Relaxed structures from a DFT study of a Si dangling bond (backed by two N and one O) near the interface of Si2N2O on Si(001)

They can include metastable forms and reference structures, such as a clean host or a free molecule. Learned potentials proposed many of the starting structures, and made any amorphous part.

A periodic cell (H7N50O25Si161, charge +1), relaxed in HSE06:
243
Lattice="11.5491 0 0 0 11.5491 0 -0.0578 0.2343 28.0609" pbc="T T T"
O 7.336 7.438 0.064
N 11.326 0.222 0.178
N 3.505 3.321 0.375
Si 9.502 3.907 0.727
Si 6.541 11.487 0.689
Si 5.887 7.617 0.848
Si 1.384 0.321 0.904
Si 5.101 3.687 0.949
Si 1.355 7.753 0.908
Si 9.704 0.094 0.998
Si 10.469 7.794 1.004
Si 2.082 4.012 1.154
Si 1.893 9.794 2.042
Si 5.818 1.802 2.129
Si 9.621 5.86 2.095
Si 5.966 9.632 2.092
Si 5.58 5.709 2.192
Si 9.531 2.059 2.257
Si 9.757 9.667 2.258
Si 1.673 2.075 2.42
Si 1.919 5.975 2.37
Si 3.9 9.75 3.373
Si 3.808 1.911 3.493
Si 7.64 5.812 3.452
Si 7.632 1.989 3.602
Si 11.473 5.77 3.605
Si 7.785 9.612 3.571
Si 0.093 9.739 3.62
Si 3.824 5.929 3.696
Si 11.362 2.039 3.75
Si 3.834 3.879 4.869
Si 7.672 3.938 4.902
Si 7.683 7.701 4.916
Si 11.533 7.76 4.92
Si 3.866 7.897 4.917
Si 3.83 11.585 4.885
Si 7.701 11.576 4.912
Si 11.513 0.07 5.013
Si 11.478 3.944 5.055
Si 1.927 0.068 6.294
Si 5.759 0.059 6.255
Si 1.932 3.894 6.272
Si 5.743 3.937 6.251
Si 9.543 3.937 6.34
Si 9.604 7.748 6.299
Si 1.924 7.785 6.273
Si 5.769 7.802 6.301
Si 9.58 11.592 6.335
Si 1.925 1.995 7.649
Si 5.762 2.009 7.607
Si 1.942 5.828 7.611
Si 5.736 5.842 7.637
Si 9.582 1.994 7.664
Si 9.588 5.841 7.692
Si 1.899 9.698 7.655
Si 5.764 9.724 7.663
Si 9.578 9.675 7.685
Si -0.017 2.003 8.992
Si 3.849 2.025 8.99
Si 7.658 2.008 9.011
Si 0.014 5.803 8.98
Si 3.825 5.82 9.013
Si 7.651 5.836 9.027
Si -0.018 9.693 9.018
Si 3.831 9.717 9.017
Si 7.66 9.723 9.053
Si 0.008 7.725 10.318
Si 3.828 7.758 10.328
Si -0.015 0.097 10.358
Si 3.84 0.129 10.362
Si 7.662 0.122 10.404
Si -0.002 3.902 10.393
Si 3.819 3.907 10.412
Si 7.664 3.905 10.409
Si 7.647 7.768 10.356
Si 9.617 7.733 11.631
Si 9.617 0.111 11.721
Si 1.915 0.169 11.716
Si 5.723 7.734 11.704
Si 1.921 7.762 11.689
Si 5.73 0.134 11.768
Si 1.896 3.903 11.81
Si 5.736 3.887 11.785
Si 9.616 3.899 11.757
Si 1.914 9.747 12.944
Si 9.632 9.661 12.941
Si 5.7 9.685 12.984
Si 5.748 5.824 13.105
Si 1.923 5.876 13.11
Si 9.579 5.865 13.052
Si 5.723 2.017 13.247
Si 9.662 1.987 13.17
Si 1.892 2.001 13.253
Si 7.675 9.553 14.198
Si 3.777 9.706 14.334
Si 0.01 9.829 14.269
Si 11.495 5.998 14.387
Si 7.738 1.95 14.516
Si 3.854 5.814 14.499
Si 7.677 5.791 14.455
Si -0.028 2.045 14.684
Si 3.791 1.994 14.697
Si 7.667 11.38 15.586
Si 3.777 7.814 15.716
Si 7.602 7.761 15.723
Si -0.015 8.007 15.662
Si 0.005 4.193 15.846
Si 7.822 3.904 15.885
Si 3.801 11.453 15.902
Si 11.456 11.496 15.929
Si 3.804 4.013 16.068
Si 9.559 8.23 16.898
Si 5.852 10.695 16.879
Si 5.656 8.184 17.048
Si 1.857 7.88 17.08
Si 9.385 11.107 17.139
Si 5.896 3.683 17.201
Si 9.732 4.44 17.303
Si 1.804 4.66 17.318
Si 1.84 11.115 17.259
O 9.341 0.993 18.012
N 1.692 6.316 18.027
N 1.913 9.46 17.984
N 9.11 9.599 18.045
N 6.087 2.205 18.266
H 10.034 3.368 18.28
O 5.333 7.281 18.427
O 1.51 3.521 18.489
Si 9.774 6.6 18.456
N 1.954 0.678 18.611
N 6.301 4.703 18.611
Si 6.143 0.499 18.709
N 8.269 7.173 19.093
Si 8.842 1.451 19.447
Si 1.761 2.228 19.408
Si 5.506 5.994 19.414
Si 6.599 3.286 19.495
Si 8.311 8.866 19.467
N 11.024 7.053 19.642
N 4.862 11.222 19.605
Si 3.322 0.353 19.721
Si 1.121 6.565 19.676
Si 1.666 9.461 19.684
N 7.49 0.512 19.88
H 7.914 6.699 19.916
O 6.833 9.419 19.942
N 3.391 2.066 19.984
N 8.221 3.054 19.954
N 4.121 5.146 20.001
O 0.092 9.666 20.039
N 2.112 7.916 20.339
O 10.053 1.268 20.516
N 2.533 10.633 20.612
Si 4.129 3.436 20.679
Si 10.854 8.409 20.716
Si 5.505 10.011 20.742
N 1.353 5.321 20.779
O 6.287 6.471 20.823
N 0.82 2.518 20.935
O 5.735 3.163 20.872
N 9.239 8.825 20.933
Si 3.008 5.497 21.238
N 4.735 8.588 21.428
Si 7.464 0.306 21.587
Si 10.916 2.074 21.64
Si 8.566 2.989 21.579
O 10.028 3.524 21.847
Si 1.368 3.925 21.798
Si 3.077 8.142 21.806
N 3.075 3.904 21.889
N 6.007 11.133 21.998
Si 5.913 7.445 22.101
O -0.036 8.185 22.184
Si 2.416 10.786 22.285
N 8.711 11.002 22.336
N 7.989 1.77 22.537
N 3.059 6.597 22.515
Si 8.689 9.298 22.477
O 3.602 11.738 22.735
N 7.187 8.454 22.751
O 1.074 11.46 22.831
N 2.581 9.265 22.985
Si 5.115 0.329 23.24
N 10.751 1.425 23.233
Si 9.151 0.691 23.45
N 5.154 2.042 23.394
N 0.8 4.256 23.429
N 5.381 6.367 23.442
H 6.033 2.522 23.515
Si 11.086 8.061 23.742
H 6.839 8.728 23.668
O 7.936 5.917 23.796
Si 0.834 1.09 23.921
N 10.514 6.485 23.93
N 9.734 9.138 23.905
N 2.191 2.148 23.974
Si 3.773 5.982 23.988
Si 3.86 2.615 24.324
Si 11.317 5.098 24.42
N 3.486 4.328 24.453
Si 6.525 5.934 24.586
Si 2.171 9.345 24.642
Si 1.88 3.709 24.702
Si 9.189 5.895 24.788
N 0.865 8.193 24.837
N 5.405 11.359 24.827
H 1.719 10.674 24.925
N 8.52 11.563 24.918
N 9.886 4.331 25.011
H 5.211 10.415 25.133
O 6.523 4.461 25.253
Si 9.211 10.027 25.29
N 3.211 6.811 25.391
O 0.566 0.707 25.466
O 6.454 7.125 25.697
O 3.418 9.316 25.746
N 0.717 5.491 25.841
Si 1.518 6.97 25.866
N 4.125 2.077 25.98
Si 5.417 0.976 26.084
N 6.866 1.951 26.143
O 8.091 9.177 26.106
O 8.89 6.657 26.186
N 9.796 1.732 26.322
O 10.416 10.489 26.281
Si 8.258 0.982 26.395
N 1.635 3.222 26.354
Si 9.767 3.428 26.452
Si 10.977 0.473 26.561
Si 6.876 3.614 26.619
Si 7.695 7.688 26.577
Si 3.535 7.958 26.65
Si 2.943 2.423 27.168
Si 0.805 4.406 27.269
N 8.378 3.875 27.365
N 1.978 7.655 27.386
O 5.453 11.665 27.47
O 5.796 4.213 27.613
N 10.789 3.992 27.692
O 4.715 8.02 27.71
H 9.999 8.144 27.651
O 2.408 1.002 27.801
N 8.143 0.29 28.016

A periodic cell (H7N50O25Si161, net moment 1 μB), relaxed in HSE06:
243
Lattice="11.5491 0 0 0 11.5491 0 -0.0578 0.2343 28.0609" pbc="T T T"
O 7.342 7.464 0.078
N 11.328 0.224 0.166
N 3.507 3.323 0.37
Si 9.505 3.908 0.725
Si 6.546 11.493 0.676
Si 5.888 7.624 0.85
Si 1.381 0.328 0.893
Si 5.101 3.688 0.943
Si 1.361 7.758 0.907
Si 9.706 0.098 0.98
Si 10.475 7.8 1.007
Si 2.082 4.015 1.143
Si 1.894 9.801 2.039
Si 5.82 1.804 2.125
Si 9.625 5.862 2.093
Si 5.965 9.641 2.089
Si 5.584 5.711 2.19
Si 9.533 2.058 2.253
Si 9.759 9.676 2.254
Si 1.675 2.08 2.414
Si 1.923 5.976 2.367
Si 3.899 9.755 3.373
Si 3.808 1.912 3.49
Si 7.643 5.812 3.451
Si 7.633 1.989 3.599
Si 11.477 5.772 3.603
Si 7.785 9.616 3.567
Si 0.094 9.744 3.618
Si 11.364 2.04 3.746
Si 3.826 5.929 3.693
Si 3.835 3.879 4.868
Si 7.674 3.938 4.902
Si 7.683 7.703 4.914
Si 11.534 7.763 4.918
Si 3.866 7.899 4.915
Si 3.829 11.589 4.886
Si 7.7 11.578 4.912
Si 11.514 0.073 5.014
Si 11.479 3.945 5.054
Si 1.927 0.069 6.297
Si 5.758 0.06 6.256
Si 1.932 3.894 6.273
Si 5.743 3.936 6.251
Si 9.544 3.937 6.341
Si 9.604 7.749 6.298
Si 1.925 7.786 6.273
Si 5.769 7.803 6.3
Si 9.58 11.593 6.336
Si 5.762 2.009 7.609
Si 1.941 5.827 7.612
Si 5.735 5.842 7.638
Si 1.924 1.996 7.652
Si 9.581 1.994 7.667
Si 9.587 5.841 7.693
Si 1.899 9.698 7.658
Si 5.763 9.724 7.665
Si 9.578 9.675 7.686
Si -0.018 2.001 8.996
Si 3.848 2.024 8.995
Si 7.657 2.007 9.015
Si 0.013 5.802 8.983
Si 3.824 5.819 9.015
Si 7.649 5.835 9.029
Si -0.019 9.691 9.022
Si 3.83 9.717 9.021
Si 7.659 9.722 9.055
Si 0.006 7.723 10.323
Si 3.826 7.757 10.332
Si -0.017 0.095 10.364
Si 3.838 0.128 10.367
Si 7.66 0.12 10.409
Si -0.004 3.9 10.398
Si 3.818 3.906 10.417
Si 7.662 3.903 10.414
Si 7.644 7.766 10.36
Si 9.615 7.73 11.637
Si 9.615 0.108 11.728
Si 1.913 0.167 11.722
Si 5.72 7.73 11.709
Si 1.918 7.761 11.695
Si 5.727 0.131 11.774
Si 1.895 3.9 11.816
Si 5.734 3.884 11.793
Si 9.613 3.895 11.764
Si 9.627 9.658 12.948
Si 1.907 9.745 12.953
Si 5.696 9.681 12.988
Si 5.746 5.821 13.114
Si 1.922 5.874 13.116
Si 9.575 5.862 13.059
Si 9.657 1.984 13.178
Si 1.889 1.998 13.262
Si 5.72 2.013 13.256
Si 7.67 9.55 14.204
Si 3.773 9.701 14.34
Si 0.002 9.83 14.28
Si 11.493 5.996 14.391
Si 7.733 1.946 14.527
Si 3.852 5.805 14.51
Si 7.675 5.784 14.467
Si 3.789 1.987 14.708
Si 11.516 2.041 14.692
Si 7.66 11.373 15.594
Si 3.775 7.808 15.722
Si 7.598 7.759 15.73
Si -0.022 8.003 15.668
Si -0.001 4.193 15.849
Si 7.814 3.898 15.9
Si 3.796 11.443 15.911
Si 11.439 11.495 15.944
Si 3.807 4.005 16.083
Si 9.553 8.233 16.908
Si 5.847 10.695 16.898
Si 1.852 7.869 17.085
Si 5.652 8.18 17.058
Si 5.896 3.669 17.232
Si 9.365 11.126 17.169
Si 9.729 4.433 17.311
Si 1.798 4.646 17.327
Si 1.829 11.106 17.265
O 9.291 1.006 18.013
N 1.687 6.306 18.027
N 1.906 9.448 17.983
N 9.104 9.598 18.049
N 6.087 2.199 18.269
H 10.047 3.362 18.276
O 5.327 7.262 18.421
O 1.499 3.5 18.483
Si 9.771 6.594 18.459
N 1.94 0.66 18.611
N 6.305 4.692 18.624
Si 6.158 0.502 18.73
N 8.264 7.167 19.088
Si 1.732 2.209 19.424
Si 5.501 5.978 19.419
Si 8.85 1.468 19.493
Si 6.642 3.268 19.513
Si 8.305 8.859 19.474
N 11.023 7.049 19.638
N 4.863 11.218 19.607
Si 3.32 0.345 19.714
Si 1.117 6.558 19.68
Si 1.663 9.454 19.688
N 7.496 0.492 19.881
H 7.908 6.686 19.907
O 6.824 9.4 19.931
N 3.373 2.053 19.97
N 8.244 3.029 19.971
N 4.107 5.137 19.994
O 0.088 9.654 20.037
N 2.111 7.908 20.338
O 10.12 1.179 20.451
N 2.533 10.625 20.61
Si 4.118 3.42 20.66
Si 10.85 8.401 20.718
O 5.71 3.13 20.85
N 1.342 5.314 20.781
O 6.269 6.475 20.822
Si 5.519 10.018 20.751
N 0.805 2.495 20.936
N 9.234 8.801 20.937
Si 2.998 5.478 21.238
N 4.734 8.594 21.433
Si 7.494 0.339 21.594
Si 10.842 2.076 21.594
Si 8.424 3.281 21.699
O 10.043 3.506 21.787
Si 1.343 3.904 21.787
Si 3.082 8.134 21.802
N 3.059 3.885 21.875
N 6.029 11.138 21.994
Si 5.91 7.447 22.101
O -0.035 8.179 22.185
Si 2.424 10.777 22.285
N 8.713 10.981 22.342
N 8.045 1.767 22.491
N 3.064 6.586 22.51
Si 8.685 9.295 22.478
N 7.175 8.465 22.742
O 3.616 11.717 22.741
O 1.082 11.437 22.838
N 2.582 9.253 22.984
Si 5.136 0.323 23.23
N 10.754 1.425 23.212
Si 9.144 0.716 23.411
N 5.167 2.033 23.394
H 6.039 2.541 23.404
N 0.806 4.261 23.435
N 5.381 6.382 23.457
H 6.796 8.794 23.629
Si 11.089 8.064 23.744
O 7.943 5.996 23.835
Si 0.815 1.093 23.888
N 10.524 6.489 23.942
N 9.732 9.126 23.911
N 2.198 2.135 23.963
Si 3.775 5.976 23.985
Si 3.869 2.608 24.305
N 3.494 4.319 24.441
Si 11.316 5.096 24.425
Si 6.529 5.96 24.599
Si 2.179 9.347 24.638
Si 1.889 3.689 24.676
Si 9.198 5.919 24.809
N 0.869 8.201 24.841
N 5.412 11.358 24.827
H 1.742 10.678 24.936
N 8.531 11.573 24.909
N 9.879 4.344 25.022
H 5.196 10.421 25.137
O 6.538 4.482 25.259
Si 9.212 10.038 25.278
O 0.563 0.716 25.447
N 3.205 6.795 25.398
O 6.446 7.133 25.732
O 3.434 9.302 25.739
N 0.688 5.514 25.864
Si 1.511 6.976 25.868
N 4.128 2.08 25.972
Si 5.423 0.983 26.072
N 6.869 1.959 26.147
O 8.094 9.191 26.111
O 8.901 6.675 26.217
N 9.796 1.739 26.331
N 1.639 3.236 26.341
O 10.418 10.491 26.278
Si 8.261 0.983 26.374
Si 10.978 0.477 26.541
Si 9.767 3.432 26.453
Si 6.882 3.622 26.614
Si 7.7 7.705 26.585
Si 3.539 7.948 26.645
Si 2.944 2.43 27.151
Si 0.804 4.413 27.259
N 8.38 3.881 27.374
N 1.981 7.663 27.388
O 5.452 11.676 27.466
O 5.8 4.216 27.614
N 10.794 3.985 27.7
O 4.707 8.015 27.722
H 10.006 8.158 27.657
O 2.406 1.013 27.795
N 8.144 0.291 28.008

A periodic cell (H7N50O25Si161, charge -1), relaxed in HSE06:
243
Lattice="11.5491 0 0 0 11.5491 0 -0.0578 0.2343 28.0609" pbc="T T T"
O 7.348 7.495 0.099
N 11.332 0.225 0.159
N 3.511 3.324 0.369
Si 9.511 3.909 0.724
Si 6.551 11.499 0.661
Si 1.381 0.334 0.883
Si 5.105 3.691 0.936
Si 5.886 7.635 0.855
Si 1.368 7.761 0.906
Si 9.709 0.102 0.967
Si 10.482 7.805 1.012
Si 2.084 4.016 1.135
Si 1.895 9.806 2.037
Si 5.823 1.806 2.12
Si 9.63 5.864 2.091
Si 5.963 9.652 2.088
Si 5.588 5.713 2.187
Si 9.537 2.058 2.25
Si 9.762 9.684 2.252
Si 1.677 2.083 2.408
Si 1.927 5.975 2.365
Si 7.647 5.812 3.449
Si 3.9 9.759 3.373
Si 3.811 1.912 3.485
Si 7.636 1.988 3.595
Si 11.481 5.773 3.603
Si 7.786 9.619 3.564
Si 0.095 9.748 3.617
Si 11.367 2.039 3.744
Si 3.83 5.928 3.692
Si 3.829 0.042 4.887
Si 3.836 3.878 4.867
Si 7.676 3.936 4.9
Si 7.684 7.705 4.911
Si 11.536 7.764 4.917
Si 3.867 7.899 4.913
Si 7.702 11.578 4.911
Si 11.517 0.074 5.016
Si 11.481 3.944 5.052
Si 5.745 3.934 6.25
Si 1.929 0.069 6.3
Si 5.759 0.059 6.256
Si 1.933 3.892 6.273
Si 9.545 3.934 6.34
Si 9.605 7.748 6.297
Si 1.926 7.785 6.273
Si 5.77 7.801 6.299
Si 9.581 11.592 6.336
Si 5.762 2.006 7.611
Si 1.941 5.825 7.613
Si 5.736 5.839 7.637
Si 1.924 1.995 7.655
Si 9.582 1.992 7.669
Si 9.587 5.839 7.692
Si 1.9 9.696 7.66
Si 5.763 9.722 7.665
Si 9.578 9.673 7.687
Si -0.019 1.998 8.999
Si 3.849 2.02 8.998
Si 7.657 2.003 9.017
Si 0.012 5.797 8.984
Si 3.824 5.814 9.016
Si 7.649 5.83 9.03
Si -0.019 9.688 9.024
Si 3.831 9.713 9.023
Si 7.658 9.718 9.057
Si 0.005 7.718 10.325
Si 3.827 7.752 10.334
Si -0.019 0.091 10.368
Si 3.837 0.123 10.371
Si 7.659 0.115 10.412
Si -0.006 3.896 10.402
Si 3.818 3.901 10.421
Si 7.66 3.899 10.418
Si 7.643 7.761 10.362
Si 9.612 7.723 11.639
Si 9.613 0.103 11.733
Si 1.912 0.161 11.727
Si 5.72 7.722 11.713
Si 1.919 7.754 11.695
Si 5.727 0.126 11.779
Si 1.894 3.893 11.82
Si 5.733 3.877 11.799
Si 9.611 3.889 11.769
Si 9.623 9.649 12.951
Si 1.904 9.737 12.956
Si 5.694 9.673 12.992
Si 5.746 5.813 13.122
Si 1.924 5.869 13.118
Si 9.571 5.856 13.063
Si 9.653 1.977 13.186
Si 1.887 1.991 13.268
Si 5.719 2.005 13.265
Si 7.666 9.541 14.211
Si 3.77 9.694 14.342
Si -0.002 9.819 14.282
Si 11.493 5.989 14.388
Si 7.731 1.937 14.541
Si 3.85 5.795 14.517
Si 7.674 5.771 14.477
Si 3.786 1.981 14.717
Si 11.513 2.033 14.698
Si 7.656 11.36 15.605
Si 7.592 7.749 15.735
Si 3.771 7.801 15.723
Si -0.029 7.991 15.672
Si -0.007 4.191 15.848
Si 7.809 3.888 15.918
Si 3.792 11.431 15.916
Si 11.429 11.481 15.945
Si 3.809 3.998 16.096
Si 9.548 8.211 16.918
Si 5.841 10.694 16.914
Si 1.846 7.857 17.089
Si 5.645 8.175 17.066
Si 9.359 11.112 17.186
Si 5.895 3.658 17.263
Si 9.73 4.412 17.323
Si 1.791 4.632 17.331
Si 1.82 11.092 17.265
O 9.297 0.985 18.013
N 1.682 6.295 18.027
N 1.898 9.434 17.982
N 9.101 9.574 18.05
H 10.089 3.327 18.25
N 6.086 2.198 18.272
O 5.312 7.247 18.412
O 1.481 3.481 18.474
Si 9.766 6.571 18.473
N 1.923 0.641 18.605
N 6.302 4.687 18.637
Si 6.164 0.511 18.745
N 8.259 7.145 19.095
Si 1.705 2.191 19.429
Si 5.493 5.968 19.426
Si 8.853 1.481 19.5
Si 6.684 3.264 19.538
Si 8.298 8.84 19.483
N 11.023 7.042 19.636
N 4.86 11.216 19.606
Si 3.314 0.337 19.706
Si 1.115 6.55 19.685
Si 1.656 9.448 19.691
N 7.505 0.475 19.87
N 8.284 3.029 19.933
H 7.911 6.655 19.914
O 6.814 9.385 19.914
N 3.351 2.042 19.95
N 4.095 5.126 19.989
O 0.081 9.643 20.034
N 2.109 7.902 20.336
O 10.139 1.147 20.428
Si 4.106 3.402 20.64
N 2.527 10.62 20.607
Si 10.844 8.391 20.721
O 5.678 3.077 20.819
N 1.334 5.308 20.783
O 6.238 6.497 20.818
Si 5.53 10.025 20.756
N 0.797 2.471 20.933
N 9.227 8.778 20.942
Si 2.992 5.458 21.242
N 4.729 8.609 21.441
Si 7.524 0.369 21.592
Si 10.794 2.092 21.575
O 10.075 3.528 21.746
Si 8.365 3.527 21.766
Si 1.318 3.885 21.776
Si 3.084 8.13 21.8
N 3.044 3.863 21.864
N 6.049 11.15 21.984
Si 5.904 7.456 22.104
O -0.033 8.174 22.186
Si 2.433 10.773 22.283
N 8.72 10.967 22.344
N 8.087 1.774 22.453
N 3.07 6.578 22.505
Si 8.682 9.295 22.48
N 7.155 8.496 22.728
O 3.633 11.704 22.736
O 1.093 11.426 22.846
N 2.581 9.247 22.984
Si 5.157 0.331 23.215
N 10.76 1.431 23.205
H 6.023 2.587 23.247
Si 9.136 0.74 23.382
N 5.189 2.036 23.402
N 0.81 4.263 23.44
N 5.382 6.407 23.476
H 6.731 8.908 23.558
Si 11.092 8.068 23.746
Si 0.807 1.098 23.869
O 7.954 6.119 23.89
N 9.732 9.118 23.916
N 2.207 2.128 23.96
Si 3.781 5.977 23.983
N 10.536 6.496 23.962
Si 3.882 2.612 24.288
N 3.502 4.319 24.433
Si 11.313 5.092 24.425
Si 6.535 5.992 24.615
Si 2.184 9.351 24.637
Si 1.899 3.68 24.66
Si 9.208 5.949 24.84
N 0.874 8.21 24.846
N 5.415 11.362 24.819
H 1.76 10.684 24.947
N 8.539 11.579 24.905
N 9.873 4.361 25.039
H 5.164 10.435 25.133
O 6.566 4.508 25.264
Si 9.212 10.045 25.27
O 0.567 0.721 25.438
N 3.202 6.787 25.405
O 3.445 9.296 25.737
O 6.43 7.136 25.784
N 0.676 5.525 25.877
Si 1.508 6.979 25.868
N 4.133 2.085 25.965
Si 5.432 0.994 26.055
O 8.099 9.2 26.118
N 6.877 1.969 26.151
N 9.8 1.745 26.34
N 1.646 3.245 26.334
O 8.914 6.687 26.264
O 10.421 10.492 26.278
Si 8.267 0.985 26.357
Si 10.98 0.479 26.526
Si 9.769 3.437 26.456
Si 6.891 3.633 26.607
Si 7.702 7.718 26.6
Si 3.542 7.943 26.643
Si 2.949 2.435 27.138
Si 0.805 4.417 27.25
N 8.384 3.883 27.385
N 1.982 7.667 27.39
O 5.456 11.686 27.456
O 5.805 4.218 27.611
N 10.801 3.979 27.708
O 4.694 8.018 27.742
H 10.019 8.173 27.663
O 2.41 1.02 27.792
N 8.148 0.293 28.003
